Relaxed structures from a DFT study of N on O's site in amorphous In-Ga-Zn oxide (In:Ga:Zn = 3:2:1)

They can include metastable forms and reference structures, such as a clean host or a free molecule. Learned potentials proposed many of the starting structures, and made any amorphous part.

A periodic cell (Ga24In36NO101Zn12, charge +1), relaxed in r2SCAN:
174
Lattice="13.0706 0 0 0 13.0706 0 0 0 13.0706" pbc="T T T"
Ga 10.999 2.07 0.138
O 1.717 7.011 0.076
O 7.039 12.315 0.144
O 12.125 9.288 0.333
Ga 5.513 11.298 0.425
O 10.373 12.042 0.355
Zn 8.195 2.518 0.683
O 8.77 9.205 0.69
O 10.334 3.672 0.846
In 12.296 11.399 0.775
O 6.296 1.796 0.868
O 0.623 3.105 0.895
O 3.238 1.312 0.998
O 4.545 4.023 1.089
Ga 7.904 5.861 1.094
Zn 0.668 8.277 1.065
O 3.81 11.663 1.06
Zn 4.63 5.958 1.195
In 10.537 8.068 1.265
O 5.877 9.709 1.316
O 6.512 6.911 1.504
O 11.497 1.153 1.644
In 2.602 3.435 1.637
O 7.744 4.136 1.634
Ga 0.055 5.335 1.595
O 0.961 12.248 1.62
O 9.695 6.09 1.656
Ga 7.139 0.129 1.82
In 3.789 9.527 2.06
O 12.412 7.091 2.179
O 8.518 1.286 2.278
O 1.752 5.324 2.332
O 1.688 9.36 2.296
Ga 4.09 0.397 2.382
O 8.242 11.688 2.427
In 10.031 12.779 2.381
In 6.042 3.359 2.488
O 4.109 7.409 2.475
In 7.782 9.72 2.458
Ga 10.256 4.464 2.587
In 12.836 2.298 2.734
O 11.556 11.296 2.837
O 5.681 12.567 2.8
O 12.149 4.358 2.864
O 4.72 1.957 3.284
O 9.897 8.666 3.281
Zn 2.625 6.638 3.438
Ga 1.262 12.366 3.416
O 1.681 2.879 3.525
O 5.053 4.968 3.527
In 5.974 6.904 3.688
O 2.938 0.001 3.789
O 0.095 0.647 4.043
O 7.282 8.513 3.966
Ga 11.084 9.929 3.965
O 4.267 10.075 3.998
O 9.946 3.468 4.088
O 7.823 5.912 4.15
Ga 12.164 7.021 4.055
Ga 1.175 9.452 4.085
Zn 8.824 1.897 4.183
O 12.511 8.826 4.369
O 9.766 0.158 4.535
Ga 8.987 7.302 4.54
O 7.045 2.767 4.561
Zn 1.007 4.415 4.576
O 10.608 6.257 4.649
Zn 2.343 1.59 4.808
O 2.214 8.115 4.816
O 1.107 11.133 4.76
In 5.427 11.594 4.761
Ga 5.512 1.81 4.945
O 0.332 6.178 5.052
Ga 4.364 4.534 5.151
O 2.774 5.442 5.228
In 11.745 12.813 5.241
O 7.349 10.935 5.353
O 10.81 10.826 5.516
O 3.951 2.728 5.589
Zn 7.519 4.569 5.553
Zn 3.895 8.886 5.609
O 5.385 7.531 5.697
O 5.742 0.29 5.889
O 12.858 3.555 5.854
In 10.855 4.367 5.854
In 6.823 9.034 6.112
In 9.018 11.749 6.149
Ga 1.771 6.792 6.172
O 8.713 8.081 6.182
O 5.715 4.822 6.34
O 11.357 1.477 6.506
O 1.681 1.285 6.642
O 4.927 10.331 6.563
O 8.972 4.469 6.782
Ga 0.018 2.113 6.979
O 12.571 12.156 7.027
O 3.241 7.679 7.229
In 1.533 12.13 7.335
O 8.757 0.4 7.358
In 4.791 6.253 7.524
In 3.564 2.691 7.613
In 11.946 10.264 7.66
In 6.737 0.618 7.786
Zn 12.083 6.665 7.837
O 0.871 6.803 7.77
O 11.278 8.329 7.874
O 9.71 10.668 7.926
Ga 10.366 1.201 7.996
O 11.342 4.949 7.974
O 5.611 2.325 8.06
In 9.213 8.569 8.139
O 1.094 10.086 8.076
O 7.125 9.123 8.246
Ga 4.759 11.051 8.221
O 3.439 12.337 8.199
O 3.55 4.683 8.252
O 12.79 2.045 8.799
In 9.244 4.922 8.832
In 2.015 8.201 8.81
O 6.13 12.065 8.896
O 9.891 2.63 9.085
O 2.836 2.311 9.435
O 5.485 6.83 9.374
O 1.062 12.641 9.368
O 8.954 7.034 9.542
O 4.469 9.618 9.509
O 10.773 0.133 9.556
Ga 6.296 3.035 9.62
Ga 6.092 8.544 9.603
In 11.92 3.657 9.678
O 7.37 4.505 9.653
Zn 9.872 11.327 9.732
O 11.829 10.506 9.893
O 7.208 1.446 9.989
In 2.964 0.371 10.066
In 3.037 4.267 10.276
In 0.863 10.773 10.324
In 12.697 0.518 10.5
In 9.208 1.224 10.563
O 10.522 4.816 10.586
O 2.58 6.325 10.564
O 0.685 4.148 10.707
O 0.135 7.932 10.707
N 1.443 8.754 10.783
O 8.517 12.23 10.883
In 6.421 12.711 10.923
O 5.195 3.767 10.956
In 6.284 5.73 11.018
O 9.431 9.584 11.009
Ga 4.014 10.23 11.233
O 2.762 11.539 11.24
Ga 8.734 7.746 11.27
O 6.875 8.176 11.283
In 11.479 9.027 11.325
O 4.647 0.696 11.359
O 1.518 1.098 11.636
In 0.66 6.067 11.552
O 12.097 2.193 11.716
O 5.641 10.893 11.684
Ga 3.123 7.394 12.003
O 0.102 11.934 12.014
Ga 0.961 2.82 12.125
O 10.382 7.412 12.223
O 2.734 3.527 12.29
O 8.11 5.957 12.282
O 4.81 6.533 12.389
O 9.34 1.704 12.495
In 10.338 5.279 12.527
In 4.618 2.395 12.619
O 3.864 8.995 12.584
In 8.796 11.012 12.617
O 12.392 5.479 12.999
Zn 5.925 8.204 13.045
In 2.15 12.696 13.036

A periodic cell (Ga24In36NO101Zn12, charge +1), relaxed in HSE06:
174
Lattice="13.0706 0 0 0 13.0706 0 0 0 13.0706" pbc="T T T"
Ga 10.983 2.073 0.132
O 1.716 7.043 0.06
O 7.035 12.281 0.174
O 12.11 9.294 0.328
Ga 5.497 11.28 0.408
O 10.349 12.052 0.362
Zn 8.161 2.486 0.677
O 8.782 9.225 0.709
In 12.268 11.406 0.75
O 10.332 3.684 0.827
O 6.268 1.778 0.874
O 0.649 3.047 0.887
O 3.242 1.295 0.995
O 4.514 4.008 1.105
Ga 7.906 5.848 1.083
Zn 0.668 8.303 1.053
O 3.814 11.65 1.067
Zn 4.649 5.947 1.219
In 10.527 8.069 1.268
O 5.863 9.701 1.31
O 6.524 6.902 1.514
O 11.46 1.171 1.646
In 2.588 3.418 1.646
O 7.706 4.124 1.596
Ga 0.055 5.366 1.605
O 0.945 12.228 1.583
O 9.691 6.082 1.659
Ga 7.131 0.096 1.843
In 3.809 9.526 2.104
O 12.398 7.1 2.173
O 8.501 1.267 2.275
O 1.764 5.323 2.285
O 1.718 9.341 2.296
Ga 4.085 0.404 2.393
In 7.764 9.719 2.445
In 10.021 12.772 2.39
In 6.026 3.35 2.479
O 4.125 7.409 2.501
O 8.232 11.678 2.477
Ga 10.271 4.452 2.565
In 12.837 2.287 2.701
O 12.156 4.344 2.838
O 11.527 11.273 2.793
O 5.672 12.594 2.847
O 4.699 1.974 3.296
O 9.916 8.64 3.289
Zn 2.615 6.631 3.429
Ga 1.234 12.371 3.382
O 1.657 2.881 3.533
O 5.088 4.973 3.532
In 5.995 6.915 3.698
O 2.896 0.022 3.759
O 0.045 0.632 3.992
O 7.277 8.539 3.964
Ga 11.086 9.931 3.952
O 4.298 10.1 4.012
O 9.935 3.501 4.083
Ga 12.158 7.037 4.05
Ga 1.176 9.454 4.074
Zn 8.829 1.912 4.162
O 7.828 5.937 4.183
O 12.514 8.833 4.352
O 9.777 0.171 4.532
O 7.036 2.769 4.558
Zn 0.978 4.396 4.596
Ga 9.007 7.309 4.552
O 10.632 6.275 4.703
O 1.087 11.137 4.711
Zn 2.327 1.584 4.82
O 2.233 8.139 4.815
In 5.458 11.6 4.786
Ga 5.511 1.811 4.939
O 0.388 6.199 4.963
Ga 4.367 4.54 5.136
O 2.781 5.436 5.222
In 11.745 12.825 5.248
O 7.353 10.95 5.406
O 10.802 10.844 5.485
O 3.953 2.731 5.611
Zn 7.506 4.575 5.57
Zn 3.913 8.9 5.611
O 5.405 7.546 5.71
O 5.742 0.307 5.901
O 12.822 3.583 5.894
In 10.827 4.377 5.867
Ga 1.786 6.802 6.137
In 6.835 9.043 6.12
O 8.714 8.099 6.177
In 9.038 11.749 6.15
O 5.687 4.833 6.352
O 11.348 1.466 6.52
O 1.589 1.221 6.597
O 4.935 10.347 6.569
O 8.966 4.479 6.805
Ga 13.068 2.116 6.987
O 12.547 12.131 7.019
O 3.241 7.679 7.229
O 8.767 0.383 7.366
In 1.5 12.168 7.355
In 4.8 6.283 7.535
In 3.714 2.779 7.641
O 0.86 6.831 7.712
In 11.943 10.262 7.672
In 6.762 0.617 7.78
Zn 12.078 6.665 7.837
O 11.279 8.335 7.841
O 9.719 10.659 7.923
Ga 10.37 1.191 8.014
O 11.331 4.954 7.999
O 5.716 2.359 8.07
In 9.224 8.564 8.123
O 1.085 10.113 8.056
O 7.144 9.114 8.245
Ga 4.749 11.071 8.218
O 3.41 12.328 8.217
O 3.59 4.722 8.303
In 1.971 8.242 8.746
O 12.772 2.044 8.806
In 9.254 4.926 8.851
O 6.114 12.096 8.887
O 9.888 2.608 9.103
O 2.871 2.309 9.38
O 5.521 6.839 9.373
O 1.046 12.636 9.384
O 8.993 7.047 9.54
O 4.493 9.636 9.497
O 10.769 0.119 9.572
Ga 6.107 8.558 9.604
Ga 6.353 3.032 9.665
In 11.917 3.65 9.688
O 7.4 4.514 9.691
Zn 9.868 11.306 9.737
O 11.831 10.471 9.893
O 7.223 1.433 10.022
In 2.95 0.379 10.059
In 3.041 4.244 10.292
In 0.853 10.768 10.331
In 12.687 0.506 10.511
In 9.213 1.199 10.573
O 10.52 4.792 10.602
O 2.585 6.281 10.604
O 0.675 4.137 10.722
O 0.134 7.919 10.719
N 1.409 8.731 10.716
O 8.5 12.216 10.891
In 6.41 12.71 10.912
O 5.219 3.755 10.97
In 6.283 5.73 11.021
O 9.447 9.584 11.037
Ga 4.004 10.23 11.21
O 2.746 11.532 11.246
O 4.642 0.701 11.339
Ga 8.739 7.745 11.265
O 6.889 8.198 11.28
In 11.482 9.012 11.332
O 1.525 1.077 11.628
In 0.678 6.06 11.562
O 12.1 2.167 11.725
O 5.619 10.917 11.672
Ga 3.144 7.37 12.002
O 0.068 11.927 11.993
Ga 0.965 2.796 12.12
O 10.38 7.411 12.236
O 2.744 3.486 12.267
O 8.109 5.974 12.276
O 4.828 6.512 12.403
O 9.333 1.722 12.482
In 10.357 5.289 12.526
O 3.889 8.972 12.527
In 4.611 2.378 12.624
In 8.796 11.011 12.617
O 12.41 5.47 13.001
Zn 5.919 8.191 13.038
In 2.16 12.688 13.036

A periodic cell (Ga24In36NO101Zn12, net moment 1 μB), relaxed in r2SCAN:
174
Lattice="13.0706 0 0 0 13.0706 0 0 0 13.0706" pbc="T T T"
Zn 5.903 8.258 0.01
In 2.153 12.757 0.007
Ga 10.97 2.073 0.159
O 12.089 9.272 0.245
O 7.03 12.311 0.161
O 10.379 12.088 0.344
Ga 5.488 11.3 0.44
Zn 8.185 2.535 0.709
O 8.76 9.233 0.717
In 12.28 11.368 0.731
O 6.288 1.803 0.895
O 0.596 3.11 0.908
O 10.313 3.668 0.9
O 3.23 1.37 1.021
O 4.552 4.061 1.091
Ga 7.859 5.874 1.117
Zn 0.614 8.332 1.105
O 3.842 11.784 1.148
Zn 4.559 6.003 1.183
In 10.511 8.086 1.252
O 5.915 9.765 1.393
O 6.454 6.924 1.506
In 2.591 3.469 1.615
Ga 0.035 5.328 1.564
O 0.931 12.25 1.613
O 11.494 1.172 1.666
O 7.724 4.149 1.658
O 9.656 6.1 1.685
Ga 7.155 0.133 1.835
O 1.811 5.434 2.06
O 12.369 7.11 2.132
In 3.795 9.484 2.068
O 8.531 1.3 2.294
O 1.678 9.366 2.321
Ga 4.102 0.392 2.381
O 8.271 11.708 2.44
In 10.056 12.793 2.395
In 6.022 3.369 2.503
O 4.053 7.371 2.545
In 7.785 9.751 2.501
Ga 10.242 4.486 2.635
In 12.824 2.331 2.743
O 11.548 11.257 2.793
O 12.148 4.39 2.869
O 5.725 12.644 2.89
O 4.688 1.98 3.299
O 9.89 8.66 3.294
Ga 1.253 12.39 3.403
O 1.665 2.961 3.543
Zn 2.503 6.606 3.466
O 5.066 4.956 3.568
In 5.939 6.907 3.708
O 2.915 0.04 3.781
O 0.094 0.678 4.044
Ga 12.159 7.031 4.016
O 7.27 8.501 3.972
Ga 11.083 9.927 3.966
O 4.27 10.093 4.002
Ga 1.172 9.476 4.106
Zn 8.847 1.915 4.197
O 9.962 3.501 4.151
O 7.816 5.913 4.152
O 12.511 8.827 4.358
O 9.804 0.176 4.544
Ga 8.979 7.304 4.537
O 7.051 2.765 4.581
Zn 1.004 4.38 4.709
O 0.536 6.241 4.736
O 10.632 6.265 4.664
Zn 2.355 1.627 4.801
O 1.068 11.168 4.752
In 5.454 11.595 4.772
Ga 5.518 1.794 4.938
O 2.24 8.195 4.874
Ga 4.383 4.534 5.192
O 2.79 5.429 5.27
O 7.381 10.919 5.342
In 11.784 12.8 5.261
O 10.816 10.843 5.502
O 3.968 2.725 5.614
Zn 7.508 4.579 5.567
O 5.363 7.549 5.727
Zn 3.892 8.922 5.663
O 5.764 0.295 5.911
O 12.832 3.644 5.988
In 10.834 4.454 5.953
In 6.821 9.031 6.123
Ga 1.785 6.829 6.153
O 8.689 8.056 6.182
In 9.035 11.752 6.16
O 5.722 4.848 6.385
O 11.403 1.439 6.534
O 1.679 1.332 6.649
O 4.949 10.356 6.575
O 8.944 4.506 6.823
Ga 0.024 2.134 7.034
O 12.611 12.104 7.04
O 3.192 7.663 7.299
O 8.781 0.401 7.358
In 1.552 12.111 7.384
In 3.558 2.694 7.635
In 4.768 6.278 7.562
O 0.773 6.736 7.65
O 11.245 8.323 7.713
In 11.976 10.227 7.701
In 6.768 0.655 7.802
O 9.741 10.681 7.945
Ga 10.402 1.159 8.023
O 5.596 2.326 8.098
O 11.29 4.99 8.108
In 9.227 8.565 8.121
O 1.098 10.022 8.177
Ga 4.787 11.077 8.242
O 3.451 12.354 8.21
O 3.554 4.684 8.286
Zn 12.056 6.735 8.342
O 7.162 9.122 8.251
O 12.752 2.024 8.84
In 9.205 4.926 8.886
In 1.843 7.996 8.897
O 6.162 12.099 8.893
O 9.875 2.579 9.081
O 2.788 2.325 9.443
O 5.495 6.874 9.398
O 1.082 12.633 9.394
O 4.588 9.708 9.532
O 10.781 0.086 9.594
O 8.991 7.049 9.57
Ga 6.11 8.595 9.623
Ga 6.273 3.029 9.663
In 11.855 3.624 9.738
O 7.321 4.52 9.66
Zn 9.887 11.286 9.77
O 11.919 10.439 9.925
O 7.212 1.449 10.009
In 2.973 0.401 10.104
O 12.701 7.463 10.177
In 2.99 4.279 10.294
In 0.947 10.754 10.353
In 12.705 0.494 10.534
O 2.496 6.344 10.517
In 9.205 1.203 10.584
O 0.643 4.138 10.715
O 10.37 4.654 10.684
N 2.293 9.053 10.684
O 8.501 12.211 10.896
In 6.397 12.689 10.939
O 5.167 3.791 10.978
In 6.242 5.746 11.035
O 9.473 9.577 11.012
In 11.502 8.843 11.208
O 4.689 0.788 11.33
Ga 8.705 7.762 11.289
O 6.87 8.226 11.318
Ga 3.878 10.174 11.287
O 2.812 11.684 11.34
In 0.538 6.118 11.449
O 1.487 1.13 11.658
O 12.062 2.176 11.735
O 5.535 10.905 11.715
Ga 3.126 7.51 11.922
O 0.127 11.909 12.005
Ga 0.927 2.847 12.135
O 2.709 3.55 12.305
O 8.039 5.96 12.305
O 10.308 7.383 12.268
O 4.728 6.567 12.356
O 9.314 1.71 12.514
In 4.621 2.429 12.641
In 10.297 5.273 12.578
In 8.814 11.016 12.633
O 1.541 7.338 12.856
O 3.923 9.031 12.852
O 12.373 5.466 12.975

A periodic cell (Ga24In36NO101Zn12, net moment 1 μB), relaxed in HSE06:
174
Lattice="13.0706 0 0 0 13.0706 0 0 0 13.0706" pbc="T T T"
Zn 5.905 8.249 0.001
In 2.163 12.764 0.001
Ga 10.958 2.086 0.154
O 12.082 9.272 0.242
O 7.034 12.287 0.193
O 10.356 12.09 0.35
Ga 5.48 11.296 0.436
Zn 8.148 2.503 0.7
O 8.772 9.253 0.729
In 12.258 11.373 0.699
O 6.257 1.791 0.901
O 0.623 3.077 0.904
O 10.31 3.687 0.881
O 3.227 1.369 1.017
O 4.517 4.05 1.105
Ga 7.861 5.861 1.094
Zn 0.613 8.339 1.088
Zn 4.583 5.993 1.192
O 3.852 11.796 1.151
In 10.502 8.084 1.255
O 5.903 9.761 1.386
O 6.467 6.915 1.507
In 2.58 3.454 1.639
O 7.683 4.139 1.618
Ga 0.035 5.348 1.575
O 0.924 12.226 1.569
O 11.462 1.193 1.663
O 9.648 6.093 1.683
Ga 7.15 0.104 1.864
O 1.804 5.417 2.076
O 12.363 7.108 2.135
In 3.814 9.473 2.087
O 8.517 1.284 2.287
O 1.71 9.329 2.313
Ga 4.094 0.399 2.384
In 10.051 12.787 2.401
In 6.004 3.364 2.494
In 7.774 9.751 2.484
O 8.263 11.701 2.498
Ga 10.251 4.481 2.616
O 4.074 7.37 2.557
In 12.823 2.32 2.72
O 11.526 11.238 2.744
O 12.149 4.373 2.849
O 5.714 12.673 2.933
O 4.664 1.998 3.307
O 9.904 8.641 3.29
Ga 1.229 12.39 3.362
Zn 2.512 6.605 3.465
O 1.639 2.95 3.557
O 5.087 4.964 3.571
O 2.877 0.056 3.748
In 5.961 6.915 3.711
Ga 11.086 9.93 3.939
O 0.043 0.651 3.988
Ga 12.158 7.041 4.02
O 7.269 8.524 3.965
O 4.293 10.105 4.003
O 9.942 3.534 4.145
Ga 1.176 9.47 4.085
Zn 8.851 1.928 4.177
O 7.814 5.934 4.184
O 12.514 8.833 4.334
O 9.815 0.191 4.536
Ga 8.99 7.313 4.541
O 7.036 2.763 4.576
Zn 0.965 4.377 4.714
O 0.53 6.246 4.741
O 10.642 6.28 4.689
O 1.059 11.161 4.69
Zn 2.329 1.609 4.82
In 5.464 11.597 4.794
Ga 5.509 1.793 4.929
O 2.24 8.198 4.875
Ga 4.37 4.538 5.172
O 2.78 5.425 5.268
In 11.785 12.796 5.263
O 7.368 10.94 5.401
O 10.795 10.858 5.455
O 3.96 2.726 5.638
Zn 7.494 4.579 5.581
O 5.384 7.562 5.731
Zn 3.901 8.927 5.654
O 5.745 0.308 5.922
O 12.79 3.632 5.994
In 10.815 4.474 5.955
Ga 1.788 6.833 6.148
In 6.829 9.041 6.129
O 8.69 8.078 6.172
In 9.051 11.745 6.156
O 5.685 4.849 6.389
O 1.577 1.234 6.6
O 11.393 1.393 6.56
O 4.941 10.365 6.584
O 8.943 4.524 6.839
Ga 13.068 2.12 7.035
O 12.607 12.038 7.01
O 3.201 7.659 7.295
O 8.778 0.372 7.367
In 1.527 12.157 7.398
In 4.791 6.311 7.562
In 3.731 2.796 7.667
O 0.788 6.763 7.653
O 11.252 8.317 7.703
In 11.996 10.202 7.728
In 6.777 0.636 7.794
O 9.76 10.668 7.938
Ga 10.388 1.142 8.041
O 5.718 2.363 8.104
O 11.288 4.992 8.116
In 9.24 8.563 8.101
O 7.177 9.119 8.247
O 1.105 10.032 8.193
Ga 4.766 11.081 8.249
O 3.423 12.341 8.233
O 3.602 4.735 8.339
Zn 12.07 6.737 8.355
O 12.748 2.033 8.847
In 9.22 4.94 8.896
In 1.858 8.022 8.877
O 6.133 12.119 8.894
O 9.873 2.557 9.101
O 2.837 2.333 9.383
O 5.541 6.883 9.39
O 1.065 12.649 9.401
O 4.596 9.712 9.543
O 10.778 0.074 9.61
O 9.016 7.064 9.563
Ga 6.128 8.61 9.625
Ga 6.341 3.023 9.71
In 11.856 3.626 9.735
O 7.359 4.526 9.695
Zn 9.885 11.266 9.769
O 11.929 10.405 9.931
O 7.226 1.43 10.049
In 2.962 0.417 10.093
O 12.68 7.44 10.207
In 2.986 4.276 10.303
In 0.94 10.77 10.346
In 12.697 0.5 10.543
O 2.504 6.344 10.531
In 9.21 1.175 10.597
O 0.642 4.138 10.721
O 10.385 4.653 10.685
N 2.273 9.064 10.667
O 8.484 12.194 10.901
In 6.384 12.689 10.934
O 5.198 3.782 10.99
In 6.242 5.743 11.03
O 9.49 9.576 11.033
In 11.502 8.829 11.219
O 4.679 0.795 11.316
Ga 8.708 7.76 11.281
O 6.888 8.259 11.316
Ga 3.871 10.181 11.286
O 2.798 11.687 11.342
In 0.553 6.116 11.454
O 1.496 1.127 11.646
O 12.071 2.17 11.745
O 5.519 10.931 11.714
Ga 3.134 7.498 11.932
O 0.093 11.918 11.978
Ga 0.934 2.84 12.132
O 2.721 3.533 12.277
O 8.032 5.978 12.289
O 10.301 7.382 12.283
O 4.744 6.563 12.358
O 9.313 1.733 12.501
In 4.61 2.423 12.641
In 10.322 5.281 12.568
In 8.814 11.012 12.627
O 3.93 9.026 12.827
O 1.55 7.326 12.857
O 12.391 5.461 12.978

A periodic cell (Ga24In36NO101Zn12, charge -1), relaxed in r2SCAN:
174
Lattice="13.0706 0 0 0 13.0706 0 0 0 13.0706" pbc="T T T"
In 2.149 12.75 0.008
O 6.987 12.31 0.129
Ga 10.957 2.08 0.171
O 12.103 9.253 0.266
O 10.387 12.087 0.337
Ga 5.445 11.275 0.375
Zn 8.177 2.545 0.712
O 8.777 9.242 0.716
In 12.284 11.355 0.744
O 6.268 1.807 0.895
O 0.606 3.109 0.924
O 10.293 3.669 0.923
O 3.221 1.38 1.022
O 4.531 4.086 1.08
Ga 7.848 5.884 1.089
Zn 4.534 6.032 1.108
Zn 0.628 8.302 1.105
O 3.854 11.819 1.159
In 10.513 8.078 1.262
O 5.925 9.782 1.369
O 6.443 6.931 1.476
O 7.683 4.161 1.624
Ga 0.046 5.334 1.581
O 0.931 12.256 1.622
O 11.485 1.175 1.675
In 2.594 3.456 1.652
O 9.64 6.101 1.688
Ga 7.131 0.135 1.804
In 3.784 9.487 2.04
O 1.778 5.374 2.225
O 12.378 7.093 2.168
O 8.515 1.296 2.28
O 1.663 9.38 2.31
Ga 4.098 0.396 2.377
O 8.26 11.711 2.382
In 10.046 12.792 2.388
In 5.999 3.387 2.492
O 4.066 7.375 2.518
In 7.773 9.755 2.479
Ga 10.252 4.51 2.664
In 12.821 2.321 2.754
O 11.536 11.251 2.79
O 12.152 4.379 2.884
O 5.734 12.695 2.926
O 4.652 2.009 3.289
O 9.894 8.655 3.286
Ga 1.259 12.379 3.411
Zn 2.58 6.6 3.491
O 1.655 2.928 3.57
O 5.03 4.957 3.569
In 5.937 6.897 3.669
O 2.921 0.032 3.789
O 7.283 8.484 3.939
O 0.088 0.658 4.047
Ga 12.155 7.023 4.048
Ga 11.078 9.921 3.964
O 4.271 10.082 3.978
O 7.799 5.894 4.132
Ga 1.169 9.46 4.095
Zn 8.839 1.911 4.179
O 9.952 3.495 4.161
O 12.505 8.823 4.362
O 9.793 0.171 4.532
Ga 8.967 7.289 4.497
O 7.039 2.764 4.563
O 10.599 6.226 4.6
Zn 0.986 4.394 4.679
O 1.074 11.147 4.748
Zn 2.345 1.605 4.825
O 2.22 8.146 4.844
In 5.459 11.593 4.759
Ga 5.508 1.787 4.914
O 0.405 6.205 4.948
Ga 4.363 4.526 5.195
O 2.771 5.435 5.274
O 7.401 10.911 5.303
In 11.772 12.789 5.262
O 10.806 10.841 5.492
O 3.963 2.716 5.624
Zn 7.514 4.571 5.559
Zn 3.898 8.907 5.63
O 5.384 7.546 5.689
O 5.777 0.302 5.905
O 12.831 3.616 5.983
In 10.851 4.458 5.961
O 8.713 8.046 6.142
In 6.842 9.023 6.093
Ga 1.759 6.827 6.197
In 9.034 11.737 6.176
O 5.721 4.839 6.368
O 11.397 1.426 6.529
O 4.966 10.369 6.533
O 1.674 1.312 6.665
O 8.952 4.525 6.823
Ga 0.019 2.115 7.035
O 12.602 12.102 7.041
O 3.236 7.685 7.248
O 8.8 0.39 7.363
In 1.547 12.101 7.411
In 4.788 6.281 7.538
In 3.571 2.7 7.648
O 11.288 8.299 7.673
In 12.016 10.21 7.721
In 6.792 0.697 7.788
O 0.859 6.791 7.769
O 9.77 10.664 7.947
Ga 10.431 1.141 8.039
O 5.609 2.351 8.106
O 11.303 5 8.122
In 9.274 8.538 8.082
O 1.118 10.042 8.149
O 7.223 9.114 8.204
Ga 4.817 11.112 8.197
O 3.465 12.376 8.204
O 3.571 4.694 8.285
Zn 12.121 6.74 8.389
O 12.724 1.999 8.84
In 9.21 4.934 8.894
In 2.012 8.081 8.926
O 6.197 12.127 8.853
O 9.874 2.565 9.076
O 2.775 2.337 9.444
O 5.526 6.9 9.353
O 4.67 9.734 9.442
O 1.079 12.6 9.421
O 10.782 0.069 9.612
O 9.019 7.056 9.566
Ga 6.153 8.621 9.577
Ga 6.279 3.046 9.681
In 11.851 3.617 9.746
O 7.314 4.545 9.655
Zn 9.889 11.265 9.776
O 11.936 10.421 9.936
O 7.219 1.465 10.013
In 2.963 0.406 10.106
In 2.978 4.3 10.298
O 12.597 7.394 10.251
In 0.974 10.699 10.403
O 2.474 6.333 10.545
In 12.705 0.466 10.558
In 9.207 1.2 10.59
O 0.623 4.125 10.73
O 10.338 4.604 10.703
N 2.291 9.043 10.756
O 8.495 12.208 10.892
In 6.386 12.685 10.913
O 5.163 3.815 10.983
In 6.211 5.786 11.021
O 9.476 9.584 11.028
In 11.497 8.84 11.233
Ga 3.834 10.145 11.177
O 4.701 0.82 11.301
Ga 8.705 7.763 11.286
O 6.877 8.241 11.29
O 2.836 11.718 11.349
In 0.545 6.111 11.48
O 1.478 1.131 11.664
O 12.053 2.16 11.75
O 5.497 10.892 11.656
Ga 2.999 7.614 11.944
O 0.131 11.9 12.027
Ga 0.923 2.845 12.147
O 2.704 3.546 12.303
O 8.026 5.969 12.282
O 4.692 6.648 12.313
O 10.289 7.379 12.291
O 9.304 1.705 12.523
In 4.604 2.439 12.634
In 10.296 5.269 12.584
In 8.804 11.027 12.64
O 3.897 9.092 12.91
O 12.36 5.44 13
O 1.576 7.128 13.035
Zn 5.851 8.28 13.04
